Relaxed structures from a DFT study of AlMe3 adsorbed on Si(111), with one F on each top Si atom

They can include metastable forms and reference structures, such as a clean host or a free molecule. Learned potentials proposed many of the starting structures, and made any amorphous part.

A slab (AlC3F9H18Si54), relaxed in r2SCAN+rVV10 with the first 27 atoms held:
85
Lattice="11.531 0 0 -5.7655 9.9862 0 0 0 31" pbc="T T F"
H 1.922 1.11 5
H 5.766 1.11 5
H 9.609 1.11 5
H 0 4.438 5
H 3.844 4.438 5
H 7.687 4.438 5
H -1.922 7.767 5
H 1.922 7.767 5
H 5.766 7.767 5
Si 1.922 1.11 6.495
Si 5.766 1.11 6.495
Si 9.609 1.11 6.495
Si 0 4.438 6.495
Si 3.844 4.438 6.495
Si 7.687 4.438 6.495
Si -1.922 7.767 6.495
Si 1.922 7.767 6.495
Si 5.766 7.767 6.495
Si 0 0 7.28
Si 3.844 0 7.28
Si 7.687 0 7.28
Si -1.922 3.329 7.28
Si 1.922 3.329 7.28
Si 5.766 3.329 7.28
Si -3.844 6.657 7.28
Si 0 6.657 7.28
Si 3.844 6.657 7.28
Si 0.001 -0.001 9.626
Si 3.846 0.001 9.628
Si 7.687 -0.001 9.626
Si -1.921 3.329 9.626
Si 1.924 3.328 9.63
Si 5.766 3.33 9.63
Si -3.845 6.658 9.628
Si 0.001 6.655 9.628
Si 3.843 6.656 9.63
Si 0.001 2.218 10.409
Si 3.846 2.219 10.421
Si 7.689 2.219 10.409
Si -1.923 5.548 10.411
Si 1.922 5.546 10.421
Si 5.766 5.548 10.421
Si -3.841 8.878 10.411
Si 0.001 8.874 10.411
Si 3.844 8.877 10.409
Si -0.001 2.217 12.761
Si 3.848 2.211 12.782
Si 7.691 2.218 12.761
Si 1.914 5.548 12.782
Si -1.926 5.55 12.764
Si 5.771 5.554 12.782
Si -3.839 8.879 12.764
Si 0.001 8.871 12.764
Si 3.844 8.878 12.761
Si 1.917 1.109 13.529
Si 5.779 1.1 13.525
Si 9.611 1.109 13.524
Si -0.012 4.432 13.525
Si 3.845 4.438 13.512
Si 7.691 4.432 13.53
Si -1.921 7.766 13.528
Si 1.926 7.771 13.53
Si 5.768 7.781 13.524
F 1.901 1.109 15.13
F 5.807 1.081 15.123
F 9.611 1.108 15.125
F -0.041 4.416 15.123
F 3.845 4.438 15.137
F 7.7 4.417 15.131
F -1.92 7.766 15.128
F 1.936 7.786 15.131
F 5.771 7.814 15.123
H 3.704 1.908 16.98
H 6.109 5.579 16.985
H 1.727 5.827 16.986
H 5.36 2.329 17.425
H 1.264 4.181 17.427
H 4.914 6.802 17.427
Al 3.846 4.437 17.503
C 4.309 2.541 17.636
C 1.973 4.984 17.639
C 5.256 5.787 17.639
H 4.116 2.182 18.654
H 1.76 5.328 18.658
H 5.661 5.799 18.658

A slab (AlC3F9H18Si54), relaxed in r2SCAN+rVV10 with the first 27 atoms held:
85
Lattice="11.531 0 0 -5.7655 9.9862 0 0 0 31" pbc="T T F"
H 1.922 1.11 5
H 5.766 1.11 5
H 9.609 1.11 5
H 0 4.438 5
H 3.844 4.438 5
H 7.687 4.438 5
H -1.922 7.767 5
H 1.922 7.767 5
H 5.766 7.767 5
Si 1.922 1.11 6.495
Si 5.766 1.11 6.495
Si 9.609 1.11 6.495
Si 0 4.438 6.495
Si 3.844 4.438 6.495
Si 7.687 4.438 6.495
Si -1.922 7.767 6.495
Si 1.922 7.767 6.495
Si 5.766 7.767 6.495
Si 0 0 7.28
Si 3.844 0 7.28
Si 7.687 0 7.28
Si -1.922 3.329 7.28
Si 1.922 3.329 7.28
Si 5.766 3.329 7.28
Si -3.844 6.657 7.28
Si 0 6.657 7.28
Si 3.844 6.657 7.28
Si 0 0 9.628
Si 3.842 0.001 9.626
Si 7.689 0 9.628
Si -1.921 3.327 9.628
Si 1.921 3.329 9.63
Si 5.766 3.327 9.63
Si 0.003 6.658 9.627
Si 3.845 6.658 9.63
Si 7.688 6.655 9.627
Si 0.001 2.219 10.417
Si 3.844 2.219 10.417
Si 7.688 2.218 10.417
Si -1.918 5.548 10.407
Si 1.924 5.548 10.417
Si 5.766 5.546 10.417
Si -3.843 8.874 10.407
Si -0.001 8.878 10.407
Si 3.845 8.876 10.417
Si 0 2.219 12.773
Si 3.84 2.213 12.775
Si 7.689 2.218 12.774
Si 5.773 5.547 12.775
Si -1.916 5.55 12.758
Si 1.919 5.554 12.775
Si -3.843 8.87 12.758
Si -0.004 8.879 12.758
Si 3.845 8.877 12.773
Si 1.917 1.098 13.524
Si 5.767 1.107 13.53
Si 9.611 1.109 13.534
Si -0.001 4.439 13.53
Si 3.845 4.438 13.509
Si 7.701 4.438 13.524
Si -1.921 7.766 13.522
Si 1.916 7.777 13.524
Si 5.768 7.767 13.53
F 1.914 1.064 15.123
F 5.76 1.094 15.131
F 9.611 1.108 15.134
F 3.845 4.437 15.134
F -0.007 4.45 15.131
F 7.732 4.451 15.123
F -1.92 7.766 15.122
F 1.891 7.797 15.123
F 5.783 7.767 15.131
H 5.975 3.059 17.006
H 1.586 3.281 17.006
H 3.973 6.971 17.008
H 2.798 2.063 17.418
H 6.424 4.717 17.417
H 2.313 6.531 17.418
Al 3.845 4.437 17.51
C 2.45 3.073 17.646
C 5.724 3.91 17.646
C 3.362 6.327 17.647
H 2.059 3.045 18.67
H 5.944 3.587 18.67
H 3.531 6.679 18.671

A slab (AlC3F9H18Si54), relaxed in r2SCAN+rVV10 with the first 27 atoms held:
85
Lattice="11.531 0 0 -5.7655 9.9862 0 0 0 31" pbc="T T F"
H 1.922 1.11 5
H 5.766 1.11 5
H 9.609 1.11 5
H 0 4.438 5
H 3.844 4.438 5
H 7.687 4.438 5
H -1.922 7.767 5
H 1.922 7.767 5
H 5.766 7.767 5
Si 1.922 1.11 6.495
Si 5.766 1.11 6.495
Si 9.609 1.11 6.495
Si 0 4.438 6.495
Si 3.844 4.438 6.495
Si 7.687 4.438 6.495
Si -1.922 7.767 6.495
Si 1.922 7.767 6.495
Si 5.766 7.767 6.495
Si 0 0 7.28
Si 3.844 0 7.28
Si 7.687 0 7.28
Si -1.922 3.329 7.28
Si 1.922 3.329 7.28
Si 5.766 3.329 7.28
Si -3.844 6.657 7.28
Si 0 6.657 7.28
Si 3.844 6.657 7.28
Si 3.847 0.001 9.627
Si 7.688 -0.001 9.628
Si 11.53 -0.001 9.627
Si 1.923 3.326 9.63
Si 5.766 3.329 9.63
Si 9.609 3.327 9.628
Si -0.001 6.653 9.627
Si 3.842 6.656 9.63
Si 7.684 6.658 9.627
Si 0 2.217 10.415
Si 3.846 2.219 10.418
Si 7.688 2.218 10.415
Si -1.926 5.547 10.408
Si 1.922 5.544 10.418
Si 5.764 5.548 10.419
Si -3.841 8.879 10.407
Si 0.002 8.871 10.408
Si 3.843 8.876 10.415
Si -0.001 2.216 12.77
Si 3.85 2.211 12.777
Si 7.688 2.218 12.77
Si -1.932 5.549 12.759
Si 1.912 5.544 12.777
Si 5.766 5.555 12.778
Si -3.838 8.881 12.758
Si 0.001 8.866 12.759
Si 3.842 8.876 12.77
Si 1.922 1.11 13.531
Si 5.775 1.093 13.522
Si 9.609 1.107 13.531
Si -0.018 4.435 13.521
Si 3.843 4.436 13.511
Si 7.685 4.436 13.532
Si -1.922 7.765 13.523
Si 1.923 7.764 13.531
Si 5.773 7.78 13.522
F 1.927 1.107 15.132
F 5.789 1.056 15.12
F 9.609 1.107 15.132
F -0.057 4.442 15.12
F 3.842 4.434 15.137
F 7.685 4.44 15.133
F -1.922 7.765 15.123
F 1.92 7.761 15.133
F 5.798 7.81 15.121
H 5.968 3.01 17.102
H 1.549 3.296 17.096
H 4.006 6.979 17.091
H 4.571 1.949 17.315
H 1.324 5.035 17.32
H 5.623 6.303 17.315
Al 3.84 4.429 17.507
C 5.028 2.884 17.649
C 1.907 4.17 17.649
C 4.583 6.232 17.644
H 5.311 2.73 18.697
H 1.634 3.995 18.696
H 4.569 6.559 18.691

A slab (AlC3F9H18Si54), relaxed in r2SCAN+rVV10 with the first 27 atoms held:
85
Lattice="11.531 0 0 -5.7655 9.9862 0 0 0 31" pbc="T T F"
H 1.922 1.11 5
H 5.766 1.11 5
H 9.609 1.11 5
H 0 4.438 5
H 3.844 4.438 5
H 7.687 4.438 5
H -1.922 7.767 5
H 1.922 7.767 5
H 5.766 7.767 5
Si 1.922 1.11 6.495
Si 5.766 1.11 6.495
Si 9.609 1.11 6.495
Si 0 4.438 6.495
Si 3.844 4.438 6.495
Si 7.687 4.438 6.495
Si -1.922 7.767 6.495
Si 1.922 7.767 6.495
Si 5.766 7.767 6.495
Si 0 0 7.28
Si 3.844 0 7.28
Si 7.687 0 7.28
Si -1.922 3.329 7.28
Si 1.922 3.329 7.28
Si 5.766 3.329 7.28
Si -3.844 6.657 7.28
Si 0 6.657 7.28
Si 3.844 6.657 7.28
Si 0.003 0.001 9.626
Si 3.845 0 9.628
Si 7.687 0 9.628
Si -1.921 3.327 9.63
Si 1.924 3.329 9.63
Si 5.766 3.327 9.628
Si -0.001 6.657 9.63
Si 3.842 6.658 9.627
Si 7.688 6.654 9.626
Si 0.003 2.219 10.416
Si 3.845 2.218 10.417
Si 7.689 2.218 10.417
Si -1.921 5.545 10.417
Si 1.922 5.548 10.417
Si 5.764 5.547 10.407
Si -3.841 8.873 10.406
Si 0.001 8.876 10.417
Si 3.846 8.878 10.407
Si 0.005 2.211 12.774
Si 3.846 2.218 12.774
Si 7.688 2.217 12.774
Si -1.929 5.546 12.775
Si 5.761 5.55 12.758
Si 1.926 5.554 12.776
Si -3.842 8.869 12.757
Si 0 8.876 12.773
Si 3.849 8.879 12.757
Si 1.93 1.096 13.523
Si 5.767 1.108 13.534
Si 9.611 1.106 13.529
Si 0.001 4.436 13.508
Si 3.846 4.438 13.53
Si 7.675 4.437 13.524
Si -1.922 7.766 13.53
Si 1.93 7.777 13.524
Si 5.767 7.766 13.522
F 1.934 1.061 15.122
F 5.768 1.107 15.134
F 9.619 1.093 15.13
F 0.001 4.434 15.133
F 3.854 4.449 15.131
F 7.645 4.45 15.123
F -1.936 7.766 15.131
F 1.958 7.798 15.123
F 5.767 7.766 15.122
H 9.388 3.065 17.002
H 2.249 3.247 16.998
H -0.108 6.962 17.005
H 1.024 2.042 17.405
H -2.577 4.728 17.411
H 1.551 6.503 17.399
Al 0 4.425 17.5
C 1.382 3.048 17.636
C -1.883 3.915 17.64
C 0.503 6.31 17.637
H 1.77 3.013 18.661
H 9.427 3.596 18.665
H 0.347 6.662 18.664
